Relaxed structures: Er on CdS(000-1)

The contact is strained to fit the semiconductor's face, in one or more orientations, and the learned potential PET-MAD chose the terminations. DFT then relaxed each cell, with the semiconductor's middle held.

A periodic cell with two interfaces (Cd21Er18S27), relaxed in r2SCAN:
66
Lattice="6.2555 3.6116 0 -6.2555 3.6116 0 -0.0204 -2.1532 37.8576" pbc="T T T"
Cd -2.085 1.204 1.277
Cd 2.085 1.204 1.277
Cd 0 4.816 1.277
S 0 0 2.111
S -2.085 3.612 2.111
S 2.085 3.612 2.111
Cd 0 0 4.666
Cd -2.085 3.612 4.666
Cd 2.085 3.612 4.666
S -2.085 1.204 5.5
S 2.085 1.204 5.5
S 0 4.816 5.5
Cd -2.075 1.216 8.036
Cd 0.027 4.85 8.047
Cd 2.079 1.202 8.128
S -0.041 0.003 8.918
S -2.019 3.607 8.926
S 2.107 3.624 8.95
Cd -1.062 3.497 11.318
Cd 5.067 3.574 11.368
Cd 2.149 3.544 11.59
S -4.662 3.519 12.121
Er 0.425 1.723 13.677
Er 0.413 5.334 13.677
Er -2.748 3.526 13.841
S -0.622 -0.085 15.32
S -3.743 1.668 15.324
S 2.518 1.768 15.328
S -0.591 3.525 15.39
Er 1.47 -0.09 17.1
Er -1.666 1.7 17.099
Er 4.596 1.737 17.103
Er 1.489 3.522 17.128
Er 0.42 1.708 19.962
Er -2.709 3.523 20.002
Er 3.53 3.551 19.972
Er 0.405 5.317 19.996
Er -0.71 -0.081 22.791
Er 2.491 1.789 22.796
Er -3.783 1.74 22.893
Er -0.607 3.453 22.869
S 1.339 0.064 24.388
S 4.628 1.592 24.475
S 1.43 3.642 24.961
S -1.788 1.783 25.092
Er 3.754 3.056 26.295
Er -4.158 2.443 26.415
Er -0.599 3.614 26.887
S -0.191 -1.019 27.595
S 3.202 0.786 27.667
Cd 2.176 3.965 29.026
S -0.218 2.964 29.534
Cd 4.713 2.192 29.763
Cd -2.91 2.801 29.909
Cd -4.191 2.662 32.357
Cd -0.02 2.662 32.357
Cd 4.15 2.662 32.357
S -2.106 1.458 33.192
S 2.065 1.458 33.192
S -0.02 5.07 33.192
Cd -2.106 1.458 35.746
Cd 2.065 1.458 35.746
Cd -0.02 5.07 35.746
S -4.191 2.662 36.58
S -0.02 2.662 36.58
S 4.15 2.662 36.58
